Relaxed point defects in InAl4N5 (Pna21)

Each is one defect in a periodic cell, named by the atoms that it adds and removes. Nearby atoms may have rearranged, and its site needn't be the most stable one. Unless it was free, the lattice is the bulk crystal's, which may come from another functional.

Si in place of one Al atom (Al63In16N80Si, charge -1), loosely relaxed in r2SCAN:
160
Lattice="11.0322 0 0 5.5161 0 -10.2663 0 15.9358 0" pbc="T T T"
Al 14.774 3.132 -10.265
Al 12.001 4.784 -10.26
In 6.519 1.648 -10.189
Al 6.364 8.037 -10.214
Al 11.913 7.98 -10.24
Al 9.244 9.609 -10.235
Al 14.741 9.627 -10.234
Al 6.403 11.195 -10.238
Al 11.918 11.199 -10.239
Al 9.159 12.698 -10.238
Al 14.678 12.696 -10.235
Al 6.487 14.262 -10.234
Al 12.003 14.283 -10.243
Al 9.125 15.927 -10.248
Al 14.68 15.91 -10.249
N 6.431 4.756 -8.497
N 9.107 0.172 -8.363
N 14.618 0.163 -8.369
N 9.191 3.217 -8.366
N 14.711 3.201 -8.353
N 6.35 7.802 -8.351
N 11.878 7.784 -8.368
N 12.149 14.356 -8.355
N 11.957 4.752 -8.349
N 9.393 9.525 -8.348
N 14.898 9.526 -8.347
N 6.326 11.313 -8.343
N 11.847 11.321 -8.345
N 9.085 12.558 -8.344
N 14.605 12.562 -8.342
N 6.632 14.343 -8.342
N 11.927 1.621 -8.106
N 9.163 6.34 -8.117
N 14.694 6.34 -8.103
N 6.361 1.543 -7.761
Al 7.364 3.158 -7.757
Al 12.882 0.015 -7.681
Al 10.051 1.652 -7.697
Al 12.896 3.226 -7.699
Al 4.614 4.722 -7.721
Al 10.133 4.726 -7.716
Al 7.303 6.316 -7.713
Al 12.82 6.309 -7.69
Al 4.613 7.941 -7.662
Al 10.134 7.929 -7.685
In 7.362 9.563 -7.683
In 12.863 9.556 -7.686
Al 4.589 11.14 -7.678
Al 10.109 11.141 -7.682
Al 7.348 12.741 -7.678
Al 12.867 12.752 -7.683
In 4.597 14.343 -7.694
In 10.109 14.34 -7.708
Al 4.508 1.621 -7.633
Al 7.378 15.92 -7.623
N 4.315 1.55 -5.756
N 9.912 1.556 -5.804
N 7.468 3.4 -5.832
N 12.963 3.375 -5.811
N 4.705 4.602 -5.831
N 10.205 4.613 -5.826
N 7.136 6.399 -5.825
N 12.678 6.415 -5.81
N 4.651 8.134 -5.789
N 10.176 8.13 -5.801
N 4.602 11.171 -5.762
N 10.119 11.171 -5.767
N 7.358 12.69 -5.763
N 12.88 12.704 -5.768
N 7.459 15.689 -5.753
N 12.917 15.742 -5.805
N 7.374 9.575 -5.501
N 12.887 9.583 -5.501
N 4.615 14.301 -5.506
N 10.14 14.289 -5.519
In 6.418 1.584 -5.253
Al 9.191 3.177 -5.157
Al 11.937 4.802 -5.177
In 11.953 1.6 -5.129
Al 3.67 3.176 -5.147
Al 6.438 4.778 -5.14
In 3.668 6.349 -5.119
In 9.17 6.353 -5.145
Al 6.398 7.977 -5.113
Al 11.92 7.979 -5.102
Al 3.727 9.614 -5.097
Al 9.25 9.611 -5.106
Al 6.408 11.188 -5.1
Al 11.924 11.197 -5.104
Al 3.652 12.695 -5.103
Al 9.166 12.694 -5.108
Al 6.491 14.257 -5.086
Al 11.999 14.268 -5.11
Al 3.622 15.897 -5.095
Al 9.183 15.897 -5.1
N 3.686 3.222 -3.253
N 11.907 4.781 -3.29
N 3.597 0.163 -3.23
N 9.146 0.171 -3.231
N 9.199 3.215 -3.228
N 6.427 4.751 -3.226
N 6.357 7.777 -3.235
N 11.881 7.779 -3.221
N 3.875 9.526 -3.211
N 9.394 9.526 -3.221
N 6.331 11.317 -3.208
N 11.847 11.323 -3.211
N 3.574 12.566 -3.21
N 9.088 12.564 -3.212
N 6.628 14.353 -3.204
N 12.146 14.363 -3.23
N 6.42 1.622 -2.992
N 11.959 1.659 -2.934
N 3.643 6.334 -2.921
N 9.168 6.338 -2.943
Al 7.386 0.026 -2.563
Al 4.544 1.651 -2.59
Al 7.39 3.223 -2.577
Al 1.883 3.311 -2.614
Al 10.148 4.726 -2.592
In 1.838 9.557 -2.56
In 7.356 9.551 -2.564
In 10.12 14.336 -2.551
Al 1.86 0.022 -2.52
Al 10.078 1.649 -2.53
Al 4.619 4.708 -2.528
Al 1.764 6.273 -2.528
Al 7.293 6.301 -2.546
Al 4.616 7.935 -2.535
Al 10.137 7.941 -2.539
Al 4.591 11.142 -2.546
Al 10.108 11.142 -2.549
Al 7.351 12.75 -2.544
Al 1.835 12.759 -2.546
In 4.591 14.346 -2.541
N 2.127 3.904 -0.885
N 9.906 1.53 -0.671
N 4.372 1.575 -0.696
N 7.52 3.378 -0.675
N 7.175 6.411 -0.661
N 4.648 8.122 -0.659
N 10.156 8.163 -0.666
N 1.909 15.667 -0.691
N 7.413 15.755 -0.678
N 4.779 4.586 -0.648
N 10.335 4.604 -0.65
N 1.532 6.437 -0.609
N 4.598 11.173 -0.632
N 10.111 11.175 -0.632
N 1.84 12.687 -0.633
N 7.358 12.707 -0.631
N 1.855 9.586 -0.373
N 7.359 9.585 -0.378
N 4.616 14.306 -0.36
N 10.125 14.29 -0.368
Si 0.958 4.834 -0.053
In 6.422 1.615 -0.038
Al 3.63 3.188 -0.023
In 3.654 6.305 -0.05
In 9.203 6.369 -0.016

Si in place of one Al atom (Al63In16N80Si, charge +1), relaxed in HSE06:
160
Lattice="11.0322 0 0 5.5161 0 -10.2663 0 15.9358 0" pbc="T T T"
Al 14.718 3.167 -10.251
Si 6.429 4.783 -10.263
Al 11.951 4.794 -10.255
Al 6.419 11.194 -10.255
Al 11.934 11.204 -10.253
Al 9.178 12.705 -10.253
Al 14.693 12.703 -10.254
Al 9.19 3.197 -10.25
Al 6.391 7.984 -10.239
Al 11.922 7.997 -10.244
Al 9.253 9.623 -10.246
Al 14.765 9.627 -10.248
Al 6.494 14.277 -10.249
Al 12.01 14.283 -10.249
Al 9.166 15.913 -10.246
Al 14.678 15.909 -10.248
N 6.419 4.752 -8.464
N 9.126 0.178 -8.369
N 14.642 0.177 -8.371
N 6.365 7.789 -8.371
N 11.883 7.794 -8.368
N 9.39 9.531 -8.358
N 14.906 9.531 -8.36
N 6.344 11.323 -8.361
N 11.859 11.326 -8.357
N 9.102 12.579 -8.358
N 14.617 12.578 -8.359
N 6.633 14.372 -8.361
N 12.15 14.374 -8.36
N 9.176 3.222 -8.346
N 14.697 3.218 -8.348
N 11.936 4.753 -8.341
N 6.409 1.628 -8.101
N 11.924 1.628 -8.102
N 9.165 6.344 -8.099
N 14.683 6.344 -8.1
Al 7.384 0.02 -7.68
Al 12.897 0.025 -7.682
Al 4.535 1.651 -7.678
Al 10.055 1.653 -7.68
Al 7.38 3.217 -7.697
Al 12.884 3.23 -7.683
Al 4.593 4.738 -7.695
Al 10.132 4.737 -7.679
Al 7.305 6.327 -7.694
Al 12.807 6.317 -7.677
Al 4.62 7.948 -7.677
Al 10.142 7.949 -7.675
In 7.362 9.568 -7.703
In 12.876 9.567 -7.7
Al 4.602 11.147 -7.699
Al 10.118 11.148 -7.697
Al 7.36 12.757 -7.699
Al 12.876 12.759 -7.698
In 4.602 14.339 -7.706
In 10.121 14.34 -7.705
N 4.401 1.569 -5.791
N 9.914 1.571 -5.79
N 7.443 3.368 -5.809
N 12.965 3.358 -5.788
N 4.697 4.611 -5.806
N 10.203 4.615 -5.786
N 7.151 6.394 -5.811
N 12.676 6.404 -5.787
N 4.661 8.138 -5.801
N 10.179 8.135 -5.795
N 4.612 11.184 -5.782
N 10.128 11.183 -5.78
N 7.37 12.72 -5.783
N 12.886 12.721 -5.781
N 7.421 15.767 -5.803
N 12.937 15.767 -5.802
N 7.382 9.587 -5.529
N 12.897 9.589 -5.521
N 4.624 14.315 -5.53
N 10.14 14.315 -5.529
In 6.431 1.595 -5.135
In 11.945 1.594 -5.134
Al 3.674 3.178 -5.133
Al 9.188 3.181 -5.134
Al 6.431 4.791 -5.127
Al 11.948 4.79 -5.14
In 3.673 6.373 -5.133
In 9.179 6.374 -5.132
Al 6.407 7.992 -5.119
Al 11.926 7.993 -5.106
Al 3.739 9.627 -5.115
Al 9.254 9.625 -5.115
Al 6.419 11.203 -5.12
Al 11.934 11.205 -5.119
Al 3.661 12.703 -5.12
Al 9.177 12.703 -5.12
Al 6.496 14.281 -5.116
Al 12.012 14.281 -5.116
Al 3.651 15.91 -5.115
Al 9.167 15.911 -5.114
N 3.61 0.178 -3.237
N 9.127 0.177 -3.236
N 3.653 3.226 -3.204
N 9.182 3.226 -3.205
N 6.418 4.752 -3.213
N 11.933 4.751 -3.218
N 6.368 7.789 -3.24
N 11.888 7.786 -3.217
N 3.878 9.532 -3.226
N 9.391 9.53 -3.225
N 6.343 11.328 -3.225
N 11.859 11.327 -3.223
N 3.585 12.579 -3.224
N 9.101 12.577 -3.224
N 6.634 14.374 -3.227
N 12.149 14.375 -3.226
N 6.407 1.632 -2.956
N 11.929 1.633 -2.943
N 3.641 6.344 -2.943
N 9.169 6.336 -2.942
Al 4.532 1.658 -2.55
Al 1.848 3.243 -2.566
Al 10.141 4.736 -2.564
Al 1.772 6.299 -2.558
In 1.849 9.571 -2.578
In 7.358 9.566 -2.576
Al 4.602 11.149 -2.564
Al 10.117 11.147 -2.565
Al 1.844 12.76 -2.565
Al 7.36 12.76 -2.565
In 4.604 14.341 -2.575
In 10.118 14.339 -2.575
Al 1.869 0.022 -2.549
Al 7.382 0.026 -2.549
Al 10.05 1.653 -2.549
Al 7.373 3.236 -2.55
Al 4.616 4.737 -2.548
Al 7.291 6.313 -2.546
Al 4.624 7.947 -2.549
Al 10.138 7.948 -2.546
N 4.37 1.587 -0.66
N 9.915 1.57 -0.66
N 7.471 3.378 -0.654
N 4.69 4.612 -0.653
N 7.158 6.402 -0.657
N 4.655 8.133 -0.669
N 10.177 8.134 -0.667
N 1.904 15.77 -0.669
N 7.416 15.773 -0.669
N 1.878 3.445 -0.618
N 10.306 4.614 -0.616
N 1.59 6.296 -0.618
N 4.609 11.182 -0.646
N 10.129 11.18 -0.647
N 1.853 12.716 -0.647
N 7.369 12.723 -0.647
N 1.864 9.56 -0.397
N 7.379 9.588 -0.398
N 4.622 14.319 -0.397
N 10.139 14.316 -0.398
In 0.901 1.578 -0.002
In 6.419 1.605 -0.013
In 3.684 6.371 0.001
In 9.177 6.388 0

Si in place of one Al atom (Al63In16N80Si, atomic moments summing to 0.6 μB), relaxed in HSE06:
160
Lattice="11.0322 0 0 5.5161 0 -10.2663 0 15.9358 0" pbc="T T T"
Al 9.191 3.195 -10.255
Al 14.718 3.163 -10.257
Al 11.955 4.797 -10.262
Al 6.385 7.985 -10.242
Al 11.918 8 -10.246
Al 9.248 9.625 -10.245
Al 14.761 9.63 -10.246
Al 6.413 11.193 -10.25
Al 11.929 11.205 -10.248
Al 9.172 12.705 -10.248
Al 14.687 12.704 -10.249
Al 6.488 14.274 -10.246
Al 12.005 14.284 -10.246
Al 9.158 15.913 -10.245
Al 14.671 15.908 -10.246
N 6.419 4.751 -8.473
N 9.122 0.176 -8.369
N 14.639 0.175 -8.37
N 9.175 3.22 -8.351
N 14.697 3.214 -8.353
N 6.359 7.789 -8.376
N 11.878 7.796 -8.371
N 9.388 9.536 -8.357
N 14.903 9.536 -8.359
N 6.34 11.325 -8.356
N 11.855 11.329 -8.353
N 9.097 12.58 -8.353
N 14.613 12.58 -8.354
N 6.63 14.371 -8.358
N 12.147 14.373 -8.357
N 11.935 4.753 -8.348
N 6.406 1.625 -8.1
N 11.922 1.625 -8.099
N 9.163 6.345 -8.099
N 14.68 6.345 -8.098
Al 7.38 0.021 -7.678
Al 12.894 0.026 -7.681
Al 4.533 1.652 -7.677
Al 10.053 1.655 -7.682
Al 7.378 3.218 -7.703
Al 12.883 3.233 -7.689
Al 4.592 4.737 -7.701
Al 10.131 4.738 -7.684
Al 7.302 6.325 -7.7
Al 12.804 6.317 -7.682
Al 4.616 7.948 -7.679
Al 10.137 7.948 -7.677
In 7.357 9.562 -7.702
In 12.872 9.563 -7.698
Al 4.598 11.148 -7.695
Al 10.114 11.149 -7.693
Al 7.356 12.758 -7.695
Al 12.872 12.76 -7.694
In 4.599 14.341 -7.702
In 10.117 14.343 -7.702
N 4.394 1.561 -5.792
N 9.908 1.564 -5.794
N 7.448 3.374 -5.816
N 12.969 3.362 -5.796
N 4.703 4.601 -5.816
N 10.209 4.606 -5.794
N 7.143 6.399 -5.819
N 12.669 6.409 -5.794
N 4.659 8.15 -5.806
N 10.177 8.148 -5.8
N 4.607 11.189 -5.778
N 10.123 11.188 -5.776
N 7.365 12.72 -5.778
N 12.881 12.72 -5.776
N 7.417 15.761 -5.803
N 12.932 15.761 -5.802
N 7.377 9.592 -5.526
N 12.892 9.594 -5.518
N 4.619 14.312 -5.525
N 10.135 14.313 -5.525
In 6.429 1.603 -5.141
In 11.943 1.6 -5.139
Al 3.675 3.178 -5.138
Al 9.189 3.18 -5.139
Al 6.431 4.794 -5.135
Al 11.949 4.793 -5.146
In 3.674 6.371 -5.14
In 9.181 6.372 -5.141
Al 6.402 7.992 -5.122
Al 11.92 7.993 -5.109
Al 3.734 9.628 -5.114
Al 9.249 9.627 -5.113
Al 6.413 11.203 -5.116
Al 11.929 11.204 -5.115
Al 3.656 12.704 -5.115
Al 9.171 12.704 -5.115
Al 6.491 14.281 -5.113
Al 12.007 14.281 -5.113
Al 3.645 15.909 -5.114
Al 9.161 15.911 -5.114
N 3.607 0.176 -3.237
N 9.123 0.176 -3.236
N 3.653 3.224 -3.211
N 9.182 3.222 -3.212
N 11.933 4.75 -3.226
N 6.417 4.752 -3.222
N 6.364 7.788 -3.245
N 11.881 7.786 -3.222
N 3.875 9.537 -3.225
N 9.389 9.534 -3.224
N 6.339 11.33 -3.22
N 11.854 11.329 -3.218
N 3.581 12.58 -3.219
N 9.096 12.579 -3.22
N 6.631 14.374 -3.224
N 12.146 14.374 -3.223
N 6.405 1.631 -2.954
N 11.928 1.632 -2.941
N 3.638 6.346 -2.94
N 9.168 6.335 -2.941
Al 4.53 1.659 -2.552
Al 10.049 1.654 -2.55
Al 1.849 3.245 -2.569
Al 7.373 3.24 -2.555
Al 4.615 4.737 -2.553
Al 10.141 4.734 -2.567
Al 1.769 6.298 -2.562
In 1.844 9.565 -2.575
In 7.355 9.561 -2.573
Al 4.599 11.149 -2.56
Al 10.113 11.147 -2.561
Al 1.84 12.759 -2.561
Al 7.355 12.76 -2.561
In 4.601 14.343 -2.57
In 10.115 14.342 -2.571
Al 1.866 0.023 -2.547
Al 7.378 0.028 -2.547
Al 7.289 6.312 -2.549
Al 4.621 7.948 -2.55
Al 10.132 7.947 -2.547
N 4.361 1.58 -0.664
N 9.91 1.56 -0.663
N 7.477 3.384 -0.663
N 4.698 4.601 -0.661
N 7.147 6.411 -0.663
N 4.656 8.149 -0.673
N 10.173 8.148 -0.672
N 1.899 15.758 -0.669
N 7.411 15.767 -0.669
N 1.886 3.453 -0.626
N 10.313 4.596 -0.626
N 1.578 6.304 -0.626
N 4.604 11.188 -0.643
N 10.123 11.187 -0.644
N 1.848 12.713 -0.643
N 7.364 12.723 -0.643
N 1.858 9.567 -0.393
N 7.375 9.596 -0.394
N 4.617 14.317 -0.392
N 10.133 14.313 -0.393
In 0.904 1.584 -0.009
In 6.418 1.614 -0.019
Si 0.914 4.786 -0.005
In 3.685 6.369 -0.011
In 9.176 6.382 -0.011

Si in place of one Al atom (Al63In16N80Si, charge -1), relaxed in HSE06:
160
Lattice="11.0322 0 0 5.5161 0 -10.2663 0 15.9358 0" pbc="T T T"
Al 14.782 3.131 -10.262
Al 11.999 4.782 -10.26
In 6.529 1.66 -10.186
Al 6.365 8.037 -10.213
Al 11.915 7.979 -10.244
Al 9.245 9.607 -10.237
Al 14.742 9.626 -10.235
Al 6.407 11.191 -10.236
Al 11.92 11.197 -10.239
Al 9.161 12.701 -10.238
Al 14.681 12.696 -10.234
Al 6.488 14.261 -10.236
Al 12 14.284 -10.245
Al 9.121 15.933 -10.249
Al 14.679 15.909 -10.249
N 6.43 4.763 -8.499
N 9.109 0.166 -8.36
N 14.618 0.157 -8.366
N 9.189 3.22 -8.361
N 11.881 7.789 -8.368
N 12.14 14.355 -8.354
N 14.708 3.201 -8.349
N 11.954 4.754 -8.346
N 6.354 7.807 -8.348
N 9.387 9.524 -8.348
N 14.892 9.526 -8.345
N 6.33 11.308 -8.34
N 11.85 11.316 -8.342
N 9.088 12.561 -8.341
N 14.608 12.565 -8.339
N 6.626 14.339 -8.34
N 11.922 1.622 -8.116
N 9.162 6.342 -8.125
N 14.693 6.339 -8.112
N 6.357 1.535 -7.753
Al 7.357 3.151 -7.764
Al 12.879 0.016 -7.684
Al 10.048 1.652 -7.697
Al 12.892 3.223 -7.7
Al 4.614 4.723 -7.722
Al 10.128 4.728 -7.713
Al 7.302 6.316 -7.712
Al 12.82 6.311 -7.69
Al 4.612 7.94 -7.665
Al 10.135 7.929 -7.686
In 7.362 9.564 -7.682
In 12.863 9.557 -7.687
Al 4.59 11.139 -7.678
Al 10.11 11.14 -7.683
Al 7.348 12.741 -7.676
Al 12.868 12.753 -7.684
In 4.597 14.343 -7.693
In 10.107 14.339 -7.707
Al 4.508 1.619 -7.63
Al 7.377 15.917 -7.622
N 4.316 1.553 -5.75
N 9.918 1.559 -5.801
N 7.464 3.395 -5.832
N 12.958 3.371 -5.809
N 4.703 4.608 -5.829
N 10.2 4.617 -5.822
N 7.144 6.398 -5.821
N 12.685 6.415 -5.809
N 4.65 8.128 -5.788
N 10.176 8.125 -5.8
N 4.605 11.168 -5.76
N 10.122 11.169 -5.766
N 7.361 12.688 -5.759
N 12.883 12.704 -5.768
N 12.914 15.748 -5.805
N 7.458 15.69 -5.748
N 7.377 9.574 -5.51
N 12.888 9.583 -5.511
N 4.615 14.3 -5.514
N 10.142 14.287 -5.528
In 6.417 1.582 -5.261
Al 9.188 3.177 -5.155
Al 11.936 4.803 -5.177
In 11.952 1.601 -5.129
Al 3.668 3.18 -5.145
Al 6.438 4.777 -5.138
In 3.67 6.347 -5.122
In 9.172 6.354 -5.144
Al 6.4 7.977 -5.115
Al 11.923 7.979 -5.101
Al 3.728 9.612 -5.099
Al 9.252 9.609 -5.107
Al 6.411 11.185 -5.098
Al 11.928 11.196 -5.103
Al 3.656 12.696 -5.101
Al 9.17 12.695 -5.106
Al 6.49 14.256 -5.084
Al 12 14.269 -5.112
Al 3.621 15.896 -5.094
Al 9.185 15.896 -5.101
N 3.685 3.223 -3.251
N 11.904 4.784 -3.291
N 3.6 0.159 -3.228
N 9.149 0.167 -3.23
N 9.197 3.215 -3.224
N 6.423 4.751 -3.221
N 6.361 7.782 -3.234
N 11.887 7.78 -3.218
N 3.869 9.526 -3.211
N 9.388 9.525 -3.22
N 6.334 11.312 -3.204
N 11.85 11.319 -3.209
N 3.576 12.569 -3.206
N 9.092 12.568 -3.209
N 6.621 14.352 -3.199
N 12.14 14.363 -3.231
N 6.42 1.622 -3.007
N 9.167 6.338 -2.954
N 11.958 1.662 -2.947
N 3.642 6.338 -2.937
Al 7.386 0.028 -2.565
Al 4.544 1.652 -2.589
Al 7.386 3.22 -2.574
Al 1.882 3.313 -2.61
Al 10.146 4.728 -2.59
In 1.838 9.557 -2.56
In 7.357 9.551 -2.564
Al 1.859 0.023 -2.523
Al 10.08 1.647 -2.529
Al 4.612 4.714 -2.524
Al 1.767 6.272 -2.525
Al 7.293 6.301 -2.547
Al 4.617 7.935 -2.539
Al 10.139 7.94 -2.543
Al 4.591 11.142 -2.545
Al 10.109 11.141 -2.549
Al 1.834 12.761 -2.546
Al 7.352 12.75 -2.543
In 4.589 14.345 -2.539
In 10.12 14.336 -2.55
N 2.126 3.912 -0.888
N 9.913 1.527 -0.669
N 4.382 1.581 -0.693
N 7.522 3.375 -0.67
N 7.182 6.408 -0.659
N 4.646 8.116 -0.66
N 10.155 8.159 -0.666
N 1.905 15.666 -0.693
N 7.409 15.758 -0.677
N 4.772 4.593 -0.642
N 10.332 4.618 -0.646
N 1.539 6.435 -0.602
N 4.599 11.172 -0.629
N 10.114 11.173 -0.63
N 1.84 12.684 -0.631
N 7.359 12.707 -0.628
N 1.857 9.584 -0.382
N 7.36 9.585 -0.387
N 4.614 14.309 -0.368
N 10.125 14.289 -0.377
Si 0.96 4.833 -0.054
In 6.426 1.616 -0.04
Al 3.62 3.188 -0.021
In 3.652 6.308 -0.047
In 9.205 6.37 -0.015
